Relaxed point defects in ScVO4 (I41/a)

Each is one defect in a periodic cell, named by the atoms that it adds and removes. Nearby atoms may have rearranged, and its site needn't be the most stable one. Unless it was free, the lattice is the bulk crystal's, which may come from another functional.

One interstitial V atom (O64Sc16V17, charge -1, atomic moments summing to 1.9 μB), loosely relaxed in r2SCAN:
97
Lattice="-9.7023 0 0 0 -9.7023 0 -4.8512 -4.8512 10.6206" pbc="T T T"
O -1.121 -6.859 0.431
O -8.555 -5.274 0.449
O -3.722 -0.415 0.428
O -5.972 -6.885 0.473
O -3.622 -5.172 0.532
V -2.434 -3.533 0.548
O -5.994 -2.024 0.46
O -8.543 -0.413 0.466
O -1.225 -2.091 0.571
Sc -4.814 -8.569 1.318
Sc -9.706 -8.456 1.293
V -7.295 -6.132 1.289
V -7.25 -1.198 1.314
Sc -5.071 -3.718 1.444
Sc -9.494 -3.597 1.359
V -2.365 -6.175 1.512
V -2.552 -1.065 1.637
O -1.59 -4.554 2.027
O -3.361 -2.679 2.084
O -6.432 -9.69 2.23
O -1.522 -9.464 2.245
O -8.095 -7.342 2.207
O -8.045 -2.439 2.249
O -3.308 -7.44 2.254
O -6.57 -4.9 2.269
O -3.873 -9.835 3.017
O -10.609 -7.092 3.009
O -8.89 -9.623 3.131
O -5.66 -7.39 3.148
O -4.003 -4.941 3.118
O -8.958 -4.725 3.139
O -10.603 -2.324 3.115
O -5.689 -2.622 3.161
V -4.895 -10.968 4.041
V -9.72 -10.851 4.023
Sc -7.278 -8.512 3.996
Sc -2.439 -8.501 3.964
V -4.85 -6.143 4.027
V -9.691 -6.014 4.017
Sc -7.275 -3.637 4.03
Sc -2.451 -3.632 3.991
O -8.419 -6.858 4.831
O -3.533 -11.782 4.866
O -8.493 -11.741 4.877
O -10.998 -10.081 4.911
O -6.223 -10.096 4.851
O -3.569 -6.907 4.915
O -10.981 -5.228 4.869
O -6.076 -5.25 4.884
O -8.508 -9.313 5.724
O -3.667 -9.344 5.725
O -10.92 -7.653 5.731
O -6.09 -7.652 5.738
O -8.431 -4.467 5.746
O -6.123 -2.802 5.746
O -3.551 -4.455 5.772
O -10.983 -2.847 5.772
Sc -12.155 -10.944 6.623
Sc -7.325 -10.926 6.6
V -9.729 -8.517 6.646
V -4.843 -8.452 6.629
Sc -12.105 -6.056 6.644
Sc -7.225 -6.02 6.628
V -9.711 -3.665 6.617
V -4.823 -3.6 6.594
O -8.934 -12.142 7.515
O -4.075 -12.047 7.522
O -10.568 -9.749 7.53
O -5.793 -9.619 7.528
O -8.77 -7.327 7.499
O -3.997 -7.225 7.514
O -10.472 -4.937 7.523
O -5.602 -4.821 7.503
O -8.165 -9.922 8.325
O -6.387 -7.034 8.339
O -11.337 -12.075 8.422
O -6.496 -12.068 8.413
O -12.985 -9.733 8.39
O -11.267 -7.251 8.396
O -12.902 -4.91 8.422
O -8.047 -4.889 8.405
V -7.242 -8.5 8.838
V -12.115 -13.342 9.296
V -7.262 -13.335 9.309
Sc -9.673 -10.921 9.33
Sc -4.91 -10.907 9.324
V -12.116 -8.501 9.252
Sc -9.637 -6.044 9.323
Sc -4.839 -6.041 9.307
O -5.989 -9.232 10.01
O -8.54 -7.72 9.968
O -10.875 -14.155 10.19
O -5.98 -14.152 10.158
O -13.357 -12.523 10.183
O -8.532 -12.524 10.181
O -10.908 -9.321 10.197
O -13.335 -7.67 10.177

One interstitial V atom (O64Sc16V17, atomic moments summing to 2.8 μB), loosely relaxed in r2SCAN:
97
Lattice="-9.7023 0 0 0 -9.7023 0 -4.8512 -4.8512 10.6206" pbc="T T T"
O -1.126 -6.886 0.444
O -3.753 -0.41 0.436
O -6.028 -6.878 0.466
O -8.543 -5.269 0.475
V -2.417 -3.744 0.544
O -1.192 -2.123 0.535
O -5.987 -2.014 0.452
O -8.586 -0.422 0.465
O -3.614 -5.194 0.583
Sc -9.723 -8.469 1.298
Sc -4.861 -8.519 1.308
V -7.299 -6.099 1.337
V -7.257 -1.168 1.285
Sc -5.056 -3.679 1.369
Sc -9.48 -3.552 1.404
V -2.468 -1.093 1.455
V -2.316 -6.218 1.605
O -3.237 -2.706 2.023
O -1.488 -4.613 2.081
O -6.492 -9.644 2.207
O -8.131 -7.311 2.24
O -1.575 -9.508 2.255
O -3.344 -7.491 2.283
O -6.513 -4.846 2.263
O -7.967 -2.418 2.26
O -3.992 -9.859 3.046
O -10.637 -7.134 3.029
O -8.919 -9.615 3.142
O -5.693 -7.361 3.125
O -3.971 -4.914 3.13
O -5.59 -2.543 3.142
O -10.504 -2.366 3.126
O -8.875 -4.732 3.159
V -4.866 -10.964 4.045
Sc -7.29 -8.497 3.985
Sc -2.448 -8.515 3.983
V -4.834 -6.132 4.003
V -9.667 -6.024 3.983
Sc -2.393 -3.635 3.977
V -9.701 -10.858 4.052
Sc -7.244 -3.634 4.054
O -6.162 -10.125 4.833
O -3.562 -11.774 4.871
O -8.449 -11.745 4.889
O -11.017 -10.108 4.906
O -8.449 -6.876 4.852
O -3.577 -6.906 4.912
O -6.05 -5.256 4.885
O -10.928 -5.233 4.867
O -3.671 -9.351 5.729
O -8.504 -9.341 5.721
O -10.937 -7.684 5.743
O -6.108 -7.682 5.73
O -6.096 -2.815 5.737
O -8.393 -4.463 5.755
O -3.522 -4.449 5.775
O -10.977 -2.848 5.755
Sc -7.332 -10.97 6.634
Sc -12.15 -10.945 6.644
V -9.731 -8.537 6.639
V -4.858 -8.469 6.633
Sc -7.218 -6.035 6.64
V -9.712 -3.692 6.598
V -4.811 -3.63 6.6
Sc -12.109 -6.077 6.653
O -8.947 -12.172 7.519
O -4.08 -12.062 7.519
O -10.561 -9.779 7.518
O -5.787 -9.664 7.507
O -8.762 -7.364 7.513
O -3.997 -7.25 7.517
O -10.467 -4.959 7.505
O -5.605 -4.84 7.513
O -8.171 -9.952 8.336
O -6.383 -7.064 8.325
O -11.352 -12.094 8.418
O -6.506 -12.095 8.416
O -12.983 -9.757 8.406
O -11.268 -7.272 8.391
O -12.911 -4.929 8.42
O -8.053 -4.918 8.416
V -7.307 -8.49 8.834
V -12.141 -13.356 9.297
V -7.295 -13.348 9.317
Sc -9.72 -10.954 9.295
Sc -4.908 -10.947 9.322
V -12.128 -8.51 9.258
Sc -9.65 -6.082 9.318
Sc -4.861 -6.065 9.309
O -5.999 -9.261 9.977
O -8.563 -7.748 10.003
O -10.907 -14.172 10.189
O -6.039 -14.185 10.194
O -13.391 -12.55 10.181
O -8.573 -12.531 10.173
O -10.901 -9.32 10.181
O -13.333 -7.678 10.188

One interstitial V atom (O64Sc16V17, charge +2, atomic moments summing to 0.9 μB), loosely relaxed in r2SCAN:
97
Lattice="-9.7023 0 0 0 -9.7023 0 -4.8512 -4.8512 10.6206" pbc="T T T"
O -6.014 -6.878 0.439
O -1.19 -6.84 0.435
O -8.587 -5.253 0.449
O -5.984 -2.013 0.44
O -8.571 -0.403 0.438
O -3.673 -0.446 0.436
O -3.598 -5.219 0.601
V -2.444 -3.739 0.576
O -1.313 -2.078 0.565
Sc -9.681 -8.495 1.288
Sc -4.868 -8.479 1.304
V -7.32 -6.104 1.281
V -7.247 -1.16 1.276
Sc -5.113 -3.696 1.385
Sc -9.468 -3.554 1.402
V -2.279 -6.197 1.544
V -2.507 -1.098 1.477
O -1.518 -4.604 2.09
O -3.268 -2.676 2.051
O -6.47 -9.649 2.204
O -1.607 -9.532 2.211
O -3.281 -7.463 2.228
O -8.114 -7.315 2.21
O -6.565 -4.866 2.241
O -7.978 -2.404 2.243
O -3.94 -9.88 2.989
O -10.649 -7.097 2.986
O -8.937 -9.597 3.103
O -5.644 -7.373 3.109
O -4.01 -4.899 3.118
O -5.614 -2.549 3.137
O -10.526 -2.358 3.108
O -8.911 -4.718 3.151
V -4.869 -10.961 4.005
V -9.701 -10.855 4.026
Sc -7.283 -8.486 3.975
Sc -2.449 -8.485 4.003
V -4.849 -6.116 4.01
V -9.683 -6.007 3.992
Sc -2.42 -3.629 4.018
Sc -7.266 -3.634 4.062
O -6.124 -10.111 4.82
O -8.453 -6.865 4.829
O -8.456 -11.724 4.875
O -3.584 -11.749 4.863
O -11.007 -10.09 4.879
O -3.56 -6.879 4.888
O -6.087 -5.253 4.873
O -10.955 -5.222 4.866
O -8.476 -9.321 5.703
O -3.648 -9.31 5.719
O -10.926 -7.667 5.72
O -6.098 -7.661 5.71
O -8.42 -4.458 5.742
O -6.119 -2.811 5.737
O -3.552 -4.429 5.763
O -10.987 -2.836 5.755
Sc -7.33 -10.952 6.633
Sc -12.143 -10.919 6.624
V -9.72 -8.534 6.611
V -4.851 -8.442 6.618
Sc -12.113 -6.059 6.631
Sc -7.224 -6.023 6.632
V -9.723 -3.682 6.6
V -4.824 -3.594 6.6
O -8.938 -12.168 7.517
O -4.081 -12.016 7.501
O -10.544 -9.775 7.496
O -5.781 -9.629 7.509
O -8.772 -7.363 7.513
O -4.012 -7.204 7.498
O -10.469 -4.959 7.5
O -5.616 -4.812 7.511
O -8.163 -9.935 8.345
O -6.392 -7.044 8.342
O -11.359 -12.092 8.411
O -6.493 -12.055 8.416
O -12.973 -9.718 8.384
O -11.291 -7.26 8.389
O -12.9 -4.879 8.409
O -8.061 -4.929 8.416
V -7.305 -8.475 8.84
Sc -4.866 -10.889 9.248
Sc -4.835 -6.006 9.236
V -12.127 -13.339 9.319
V -7.286 -13.339 9.272
Sc -9.731 -10.968 9.252
V -12.14 -8.486 9.272
Sc -9.68 -6.101 9.259
O -6.025 -9.231 9.998
O -8.563 -7.769 10.013
O -10.872 -14.175 10.187
O -6.018 -14.132 10.171
O -8.556 -12.554 10.164
O -13.397 -12.51 10.186
O -10.915 -9.322 10.186
O -13.373 -7.654 10.183
